Relaxed point defects in In2S3 (I41/amd)

Each is one defect in a periodic cell, named by the atoms that it adds and removes. Nearby atoms may have rearranged, and its site needn't be the most stable one. Unless it was free, the lattice is the bulk crystal's, which may come from another functional.

Mg in place of one In atom (In31MgS48, charge -1), loosely relaxed in r2SCAN:
80
Lattice="-7.6751 -7.6751 0 7.6751 -7.6751 0 -3.8375 -3.8375 16.3348" pbc="T T T"
In -0.003 -15.344 0.007
S -1.87 -13.432 0.049
In 0.003 -11.522 0.003
S -1.868 -5.757 0.018
S 1.867 -5.758 0.017
S 1.869 -13.432 0.05
In -3.838 -9.593 1.478
In 3.836 -9.593 1.48
S -0.001 -15.254 2.544
S 0.002 -11.608 2.541
S 0.002 -7.58 2.529
S -0.001 -3.934 2.528
In -1.787 -5.758 2.689
In 1.788 -5.756 2.688
In -1.786 -13.429 2.75
In 1.786 -13.432 2.753
S -3.842 -11.67 2.834
S -3.832 -7.518 2.835
S 3.832 -7.516 2.836
S -3.83 -3.995 2.835
S -2.083 -13.431 5.345
S -5.595 -5.756 5.346
S -2.072 -5.756 5.316
S 2.07 -5.756 5.316
In -3.803 -11.402 5.493
In 3.8 -11.401 5.492
In -3.875 -7.784 5.493
In 3.872 -7.785 5.494
S -5.65 -9.619 5.62
S -2.03 -9.566 5.622
S 2.026 -9.568 5.616
S 5.645 -9.62 5.619
Mg -0.002 -13.432 6.696
In -0.001 -5.757 6.681
S -3.854 -11.455 8.148
S 3.845 -11.455 8.148
S -3.829 -7.733 8.148
S 3.822 -7.733 8.149
In -1.898 -17.233 8.16
S -7.679 -11.468 8.199
S -0.003 -11.465 8.179
In -5.786 -9.562 8.16
In -1.898 -9.628 8.161
In 1.889 -9.629 8.157
S -7.678 -7.724 8.181
S -0.003 -7.721 8.2
In -3.835 -13.432 9.638
In -3.846 -5.756 9.637
S -9.503 -9.6 10.713
S -5.851 -9.603 10.715
S -1.828 -9.587 10.714
S 1.824 -9.589 10.712
In -7.678 -11.377 10.844
In -0.003 -11.375 10.79
In -7.675 -7.814 10.792
In -0.002 -7.814 10.845
S -5.919 -13.434 11.016
S -1.76 -13.434 11.011
S 1.756 -13.43 11.012
S -1.761 -5.756 11.016
S 0 -15.191 13.475
S -7.677 -11.675 13.496
S -0.003 -11.674 13.474
S -0.003 -7.515 13.497
In -5.621 -13.441 13.647
In -2.05 -13.441 13.64
In -5.627 -5.747 13.641
In -2.059 -5.748 13.647
S -3.837 -15.269 13.792
S -3.838 -11.612 13.783
S -3.841 -7.578 13.784
S -3.841 -3.919 13.795
In -7.69 -9.585 14.854
In 0.014 -9.605 14.854
S -5.706 -13.435 16.303
S -1.966 -13.434 16.3
In -3.837 -11.516 16.325
In -3.84 -7.675 16.324
S -5.71 -5.756 16.301
S -1.971 -5.754 16.304

Mg in place of one In atom (In31MgS48, charge +1), loosely relaxed in r2SCAN:
80
Lattice="-7.6751 -7.6751 0 7.6751 -7.6751 0 -3.8375 -3.8375 16.3348" pbc="T T T"
S -1.864 -5.762 0.001
In -3.839 -9.583 1.446
In 3.835 -9.628 1.565
S -0.012 -15.254 2.52
S 0.007 -11.601 2.522
S 0.008 -7.565 2.52
S -0.01 -3.922 2.517
In -1.779 -13.423 2.594
In 1.789 -13.432 2.633
In -1.797 -5.746 2.636
In 1.781 -5.74 2.6
S -3.836 -11.666 2.823
S -3.841 -7.523 2.828
S 3.838 -7.465 2.903
S -3.841 -4.049 2.902
S -1.986 -13.276 5.301
S -5.661 -5.853 5.299
S -2.018 -5.852 5.302
S 1.985 -5.601 5.305
In -3.836 -11.266 5.422
In -3.839 -7.806 5.462
Mg -3.839 -4.228 5.532
S -5.687 -9.561 5.624
S -1.99 -9.56 5.624
In 3.835 -7.245 5.579
S 2.754 -9.628 5.686
S 4.92 -9.629 5.685
In 0.043 -13.46 6.76
In -0.045 -5.785 6.76
S -3.836 -11.451 8.103
S -3.841 -7.737 8.141
S -3.839 -3.905 8.127
S -3.837 -15.314 8.159
S -7.756 -11.421 8.165
S 0.079 -11.418 8.16
In -5.763 -9.592 8.166
In -1.916 -9.587 8.166
S -7.786 -7.81 8.156
S 0.112 -7.809 8.158
In 2.047 -9.656 8.29
In 5.631 -9.659 8.287
In -3.836 -13.347 9.7
In -3.842 -5.807 9.71
S -5.887 -9.599 10.698
S -1.788 -9.6 10.696
S -9.562 -9.603 10.787
S 1.887 -9.604 10.789
In -7.709 -11.377 10.867
In 0.032 -11.38 10.858
In -7.715 -7.823 10.853
In 0.04 -7.825 10.856
S 1.726 -13.459 10.998
S -5.935 -13.417 10.997
S -1.736 -13.416 10.996
S -1.732 -5.783 10.998
S -0.013 -15.192 13.479
S -7.683 -11.681 13.484
S 0.004 -11.678 13.48
S 0.007 -7.513 13.475
In -5.616 -13.424 13.647
In -2.062 -5.773 13.645
In -2.043 -13.422 13.66
In -5.637 -5.769 13.657
S -3.824 -15.242 13.774
S -3.828 -11.605 13.772
S -3.855 -7.589 13.772
S -3.851 -3.95 13.767
In -7.679 -9.597 14.846
In -0.001 -9.594 14.837
S -5.695 -17.262 16.315
S -1.983 -17.277 16.33
In -3.813 -15.334 16.316
S -5.699 -13.431 16.291
S -1.946 -13.422 16.328
In -3.83 -11.52 16.316
S -1.98 -9.582 16.323
In -3.868 -7.656 16.314
S -1.979 -5.76 16.289
S -5.737 -5.75 16.325
In -3.85 -3.851 16.312

Mg in place of one In atom (In31MgS48, atomic moments summing to 0.6 μB), relaxed in r2SCAN:
80
Lattice="-7.6751 -7.6751 0 7.6751 -7.6751 0 -3.8375 -3.8375 16.3348" pbc="T T T"
S -1.864 -13.425 0.006
S 1.865 -13.43 0.016
S -1.871 -5.759 0.021
S 1.859 -5.747 0.011
In -3.842 -9.583 1.467
In 3.835 -9.63 1.52
S -0.001 -15.246 2.534
S -0.005 -11.594 2.533
S 0.001 -7.561 2.532
S -0.004 -3.927 2.533
In -1.784 -13.425 2.648
In 1.791 -13.412 2.679
In -1.803 -5.743 2.684
In 1.785 -5.744 2.653
S -3.838 -11.666 2.832
S -3.843 -7.518 2.837
S 3.84 -7.492 2.836
S -3.844 -4.018 2.881
S -2.059 -13.379 5.311
S -5.606 -5.773 5.315
S -2.076 -5.773 5.318
S 2.055 -5.705 5.315
In -3.847 -11.337 5.463
In -3.844 -7.785 5.486
In 3.841 -7.602 5.501
Mg -3.843 -3.924 5.497
S -5.674 -9.576 5.629
S -2.017 -9.579 5.627
S 2.26 -9.605 5.644
S 5.415 -9.608 5.648
In 0.026 -13.453 6.69
In -0.032 -5.777 6.693
S -3.844 -11.45 8.13
S 3.835 -7.694 8.15
S -3.839 -3.838 8.105
S -7.704 -11.458 8.177
S 0.021 -11.456 8.17
In -5.77 -9.588 8.171
In -1.917 -9.591 8.167
In 1.972 -9.633 8.189
In 5.697 -9.634 8.196
S -7.723 -7.753 8.178
S 0.043 -7.76 8.176
S -3.843 -7.737 8.151
In -3.839 -13.405 9.661
In -3.842 -5.749 9.656
S -9.536 -9.607 10.727
S -5.871 -9.603 10.71
S -1.801 -9.598 10.705
S 1.85 -9.602 10.722
In -7.699 -11.383 10.845
In 0.02 -11.385 10.838
In -7.702 -7.824 10.843
In 0.024 -7.818 10.844
S -5.927 -13.424 11.004
S -1.75 -13.428 11.004
S 1.74 -13.448 11.003
S -1.75 -5.769 11.002
S -0.011 -15.191 13.481
S -7.681 -11.675 13.485
S 0.001 -11.671 13.48
S 0.002 -7.516 13.479
In -5.625 -13.425 13.646
In -5.634 -5.757 13.648
In -2.056 -5.765 13.641
In -2.049 -13.423 13.652
S -3.834 -15.243 13.784
S -3.838 -11.606 13.784
S -3.851 -7.578 13.784
S -3.843 -3.942 13.783
In -0.004 -9.594 14.85
In -7.677 -9.595 14.851
In -3.827 -15.341 16.328
S -5.706 -13.43 16.296
S -1.963 -13.425 16.312
In -3.839 -11.511 16.328
In -3.861 -7.665 16.328
S -1.976 -5.758 16.294
S -5.718 -5.748 16.311
In -3.836 -3.837 16.328

Mg in place of one In atom (In31MgS48, charge +3), loosely relaxed in r2SCAN:
80
Lattice="-7.6751 -7.6751 0 7.6751 -7.6751 0 -3.8375 -3.8375 16.3348" pbc="T T T"
In 0.009 -11.492 0.022
S -1.85 -9.62 0.044
In 0.012 -7.693 0.05
S -1.877 -1.941 0.034
S 1.898 -1.947 0.03
In 0.006 -0.024 0.01
S -1.838 -13.415 0.087
S 1.852 -13.419 0.1
S 1.872 -9.614 0.052
S -1.856 -5.786 0.09
S 1.884 -5.78 0.057
In 0.007 -3.836 0.056
In -3.822 -9.657 1.546
In 3.846 -9.645 1.551
S -7.66 -7.695 2.535
S 0.021 -7.636 2.619
S 0.018 -3.965 2.616
In -1.739 -13.554 2.709
In 1.783 -13.556 2.703
S 0.02 -11.653 2.69
In -1.747 -5.808 2.706
In 1.788 -5.803 2.67
S -3.822 -7.565 2.948
S -3.81 -11.749 2.953
S 3.859 -7.55 2.959
S -3.834 -4.067 2.952
S 1.684 -13.456 5.373
S -1.594 -13.406 5.376
Mg -0.03 -11.254 5.352
S -2.105 -5.782 5.392
S 2.106 -5.782 5.385
In -4.099 -11.296 5.463
In -3.856 -7.776 5.54
In 3.789 -7.805 5.542
In -3.579 -3.626 5.467
S -2.073 -9.724 5.626
S 2.055 -9.738 5.621
S -5.779 -9.483 5.761
S 5.756 -9.457 5.764
S 0.025 -14.61 5.879
In 0.002 -5.775 6.785
S 0 -11.474 8.047
S -3.773 -11.582 8.108
S -3.828 -7.813 8.143
S 3.813 -7.806 8.143
S -3.905 -3.908 8.108
S -7.684 -11.434 8.235
In -1.831 -9.701 8.244
In 1.821 -9.703 8.242
S 0 -7.754 8.209
In -5.582 -9.821 8.279
In -2.108 -2.133 8.279
In -3.845 -13.53 9.702
In -3.83 -5.861 9.7
S -9.483 -9.55 10.715
S -5.882 -9.551 10.715
In 0.007 -11.389 10.799
S -1.854 -9.633 10.773
S 1.864 -9.633 10.77
In -7.684 -11.415 10.922
In 0.006 -7.873 10.917
S -5.932 -13.452 11.032
S -1.716 -13.471 10.988
S 1.721 -13.475 10.992
S -1.746 -5.783 11.037
In -7.681 -7.815 11.128
S -7.675 -11.696 13.528
S 0.014 -11.702 13.492
S 0.017 -7.529 13.527
S 0.002 -15.196 13.625
In -5.601 -13.46 13.696
In -2.055 -13.394 13.705
In -2.053 -5.803 13.706
In -5.605 -5.737 13.703
S -3.799 -15.26 13.807
S -3.85 -11.601 13.836
S -3.858 -7.598 13.841
S -3.808 -3.934 13.817
In -7.673 -9.646 14.939
In 0.025 -9.626 14.883

Mg in place of one In atom (In31MgS48, charge +2, atomic moments summing to 0.6 μB), loosely relaxed in r2SCAN:
80
Lattice="-7.6751 -7.6751 0 7.6751 -7.6751 0 -3.8375 -3.8375 16.3348" pbc="T T T"
S -1.867 -13.433 0.014
S 1.86 -13.426 0.014
In -0.017 -11.512 0.009
In -7.666 -7.671 0.009
S 1.852 -5.763 0.018
S -1.855 -5.749 0.018
In -3.839 -9.593 1.441
In 3.835 -9.592 1.444
S -0.011 -7.59 2.538
S 0.008 -3.924 2.539
S 0.003 -15.261 2.555
In -1.801 -13.433 2.636
In 1.798 -13.427 2.634
S -0.005 -11.599 2.555
In 1.763 -5.766 2.66
In -1.767 -5.75 2.661
S -3.867 -11.657 2.805
S -3.813 -7.531 2.806
S 3.81 -7.533 2.814
S -3.814 -3.977 2.812
S -2.203 -13.431 5.209
S -5.479 -5.754 5.207
S -2.083 -5.755 5.318
S 2.077 -5.758 5.319
In -3.84 -11.388 5.399
In 3.83 -11.387 5.408
In -3.845 -7.798 5.4
In 3.838 -7.798 5.412
S -5.687 -9.586 5.687
S -1.998 -9.599 5.686
S 1.987 -9.6 5.692
S 5.68 -9.587 5.692
Mg -0.003 -13.43 5.981
In -0.004 -5.756 6.616
S -3.686 -15.344 8.126
S -3.687 -11.519 8.118
S 3.679 -11.52 8.125
S -3.995 -7.668 8.119
S -7.677 -11.498 8.21
In -5.616 -9.874 8.169
In -2.065 -9.314 8.167
In 2.059 -9.313 8.173
S -0.004 -7.69 8.209
In -2.066 -2.201 8.173
S 0.006 -14.428 8.268
S 0.003 -12.438 8.269
In -3.835 -13.429 9.713
In -3.843 -5.759 9.714
S -1.792 -9.654 10.615
S 1.781 -9.651 10.62
S -9.46 -9.537 10.619
S -5.884 -9.537 10.618
In -7.671 -11.375 10.898
In -0.008 -7.812 10.895
S -5.929 -13.435 11.005
In -0.005 -11.438 10.969
In -7.672 -7.752 10.969
S -1.75 -5.753 11.006
S -1.777 -13.434 11.101
S 1.776 -13.43 11.105
S 0.004 -15.188 13.541
S -7.675 -11.674 13.477
S -0.005 -11.674 13.539
S -0.002 -7.514 13.475
In -5.6 -13.45 13.66
In -2.081 -13.439 13.726
In -5.594 -5.748 13.727
In -2.076 -5.739 13.662
S -3.842 -15.285 13.788
S -3.849 -11.599 13.774
S -3.827 -7.589 13.776
S -3.833 -3.901 13.787
In -7.67 -9.613 14.875
In -0.008 -9.573 14.873
S -5.708 -13.439 16.288
S -1.993 -13.437 16.322
In -3.863 -11.512 16.324
In -3.816 -7.673 16.327
S -5.687 -5.75 16.324
S -1.973 -5.744 16.29
